Relaxed structures: Ta2S3

In Ta2S3, one Ta atom in 24 (site 1 of 3) was replaced by Nb, Sb or Hf. All runs used one cell of 60 atoms, in which the atoms and the lattice relaxed.

Ta2S3 (P6322), relaxed in r2SCAN:
{"group": "P6_322", "cell": {"a": 5.736, "c": 12.573}, "sites": [["S", "12i", 0.0014, 0.3338, 0.1266], ["Ta", "2a", 0, 0, 0], ["Ta", "2c", "1/3", "2/3", 0.25], ["Ta", "4f", "1/3", "2/3", 0.5027]]}

Ta2S3 (P6322), relaxed in PBEsol:
{"group": "P6_322", "cell": {"a": 5.672, "c": 12.51}, "sites": [["S", "12i", 0.0007, 0.3327, 0.8726], ["Ta", "2a", 0, 0, 0], ["Ta", "2c", "1/3", "2/3", 0.25], ["Ta", "4f", "1/3", "2/3", 0.5021]]}

Nb substituting for Ta (site 1 of 3) in Ta2S3 (P6322), 1 in 24, relaxed in r2SCAN:
{"group": "P312", "cell": {"a": 9.942, "c": 12.57}, "sites": [["Nb", "1a", 0, 0, 0], ["S", "6l", 0.1103, 0.2221, 0.3734], ["S", "6l", 0.1113, 0.555, 0.3734], ["S", "6l", 0.2215, 0.4445, 0.1265], ["S", "6l", 0.2234, 0.1109, 0.127], ["S", "6l", 0.4447, 0.2216, 0.3734], ["S", "6l", 0.5549, 0.1113, 0.1266], ["Ta", "1b", 0, 0, 0.5], ["Ta", "1c", "1/3", "2/3", 0], ["Ta", "1d", "1/3", "2/3", 0.5], ["Ta", "1e", "2/3", "1/3", 0], ["Ta", "1f", "2/3", "1/3", 0.5], ["Ta", "6l", 0, 0.3334, 0.5027], ["Ta", "6l", 0.3334, 0.0002, 0.25], ["Ta", "6l", 0.3336, 0.0003, 0.9973]]}

Nb substituting for Ta (site 1 of 3) in Ta2S3 (P6322), 1 in 24, relaxed in PBEsol:
{"group": "P312", "cell": {"a": 9.828, "c": 12.508}, "sites": [["Nb", "1a", 0, 0, 0], ["S", "6l", 0.1104, 0.2215, 0.6274], ["S", "6l", 0.1118, 0.5555, 0.6274], ["S", "6l", 0.2222, 0.445, 0.8727], ["S", "6l", 0.2224, 0.1109, 0.8724], ["S", "6l", 0.4452, 0.2222, 0.6274], ["S", "6l", 0.5556, 0.1119, 0.8726], ["Ta", "1b", 0, 0, 0.5], ["Ta", "1c", "1/3", "2/3", 0], ["Ta", "1d", "1/3", "2/3", 0.5], ["Ta", "1e", "2/3", "1/3", 0], ["Ta", "1f", "2/3", "1/3", 0.5], ["Ta", "6l", 0, 0.3333, 0.5021], ["Ta", "6l", 0.3334, 0.0001, 0.25], ["Ta", "6l", 0.3335, 0.0003, 0.9979]]}

Sb substituting for Ta (site 1 of 3) in Ta2S3 (P6322), 1 in 24, relaxed in r2SCAN:
{"group": "P312", "cell": {"a": 10.014, "c": 12.582}, "sites": [["S", "6l", 0.1097, 0.2218, 0.3741], ["S", "6l", 0.1107, 0.5548, 0.6254], ["S", "6l", 0.2205, 0.4438, 0.1252], ["S", "6l", 0.2431, 0.1198, 0.8669], ["S", "6l", 0.4448, 0.2204, 0.375], ["S", "6l", 0.5552, 0.1126, 0.1278], ["Sb", "1a", 0, 0, 0], ["Ta", "1b", 0, 0, 0.5], ["Ta", "1c", "1/3", "2/3", 0], ["Ta", "1d", "1/3", "2/3", 0.5], ["Ta", "1e", "2/3", "1/3", 0], ["Ta", "1f", "2/3", "1/3", 0.5], ["Ta", "6l", 0, 0.3328, 0.5026], ["Ta", "6l", 0.3321, 0, 0.2494], ["Ta", "6l", 0.3408, 0.0018, 0.9968]]}

Sb substituting for Ta (site 1 of 3) in Ta2S3 (P6322), 1 in 24, relaxed in PBEsol:
{"group": "P312", "cell": {"a": 9.901, "c": 12.513}, "sites": [["S", "6l", 0.1104, 0.2212, 0.3732], ["S", "6l", 0.1112, 0.5542, 0.6262], ["S", "6l", 0.222, 0.4444, 0.1258], ["S", "6l", 0.2429, 0.1181, 0.8663], ["S", "6l", 0.4453, 0.2215, 0.3742], ["S", "6l", 0.5567, 0.1135, 0.1289], ["Sb", "1a", 0, 0, 0], ["Ta", "1b", 0, 0, 0.5], ["Ta", "1c", "1/3", "2/3", 0], ["Ta", "1d", "1/3", "2/3", 0.5], ["Ta", "1e", "2/3", "1/3", 0], ["Ta", "1f", "2/3", "1/3", 0.5], ["Ta", "6l", 0.0001, 0.3329, 0.5021], ["Ta", "6l", 0.0006, 0.3328, 0.2496], ["Ta", "6l", 0.3409, 0.0021, 0.9976]]}

Hf substituting for Ta (site 1 of 3) in Ta2S3 (P6322), 1 in 24, relaxed in r2SCAN:
{"group": "P312", "cell": {"a": 9.966, "c": 12.564}, "sites": [["Hf", "1a", 0, 0, 0], ["S", "6l", 0.11, 0.2221, 0.3734], ["S", "6l", 0.1115, 0.5556, 0.3737], ["S", "6l", 0.221, 0.4446, 0.1266], ["S", "6l", 0.2261, 0.1123, 0.1282], ["S", "6l", 0.4447, 0.2215, 0.3737], ["S", "6l", 0.555, 0.1113, 0.1268], ["Ta", "1b", 0, 0, 0.5], ["Ta", "1c", "1/3", "2/3", 0], ["Ta", "1d", "1/3", "2/3", 0.5], ["Ta", "1e", "2/3", "1/3", 0], ["Ta", "1f", "2/3", "1/3", 0.5], ["Ta", "6l", 0.0001, 0.3333, 0.5026], ["Ta", "6l", 0.3346, 0, 0.9972], ["Ta", "6l", 0.3348, 0.0003, 0.2498]]}

Hf substituting for Ta (site 1 of 3) in Ta2S3 (P6322), 1 in 24, relaxed in PBEsol:
{"group": "P312", "cell": {"a": 9.853, "c": 12.5}, "sites": [["Hf", "1a", 0, 0, 0], ["S", "6l", 0.1108, 0.2216, 0.3726], ["S", "6l", 0.112, 0.5551, 0.6271], ["S", "6l", 0.2223, 0.445, 0.1272], ["S", "6l", 0.2256, 0.1125, 0.8711], ["S", "6l", 0.4452, 0.2224, 0.627], ["S", "6l", 0.5556, 0.112, 0.8724], ["Ta", "1b", 0, 0, 0.5], ["Ta", "1c", "1/3", "2/3", 0], ["Ta", "1d", "1/3", "2/3", 0.5], ["Ta", "1e", "2/3", "1/3", 0], ["Ta", "1f", "2/3", "1/3", 0.5], ["Ta", "6l", 0.0002, 0.3333, 0.502], ["Ta", "6l", 0.3347, 0.0003, 0.9978], ["Ta", "6l", 0.3348, 0.0002, 0.2499]]}
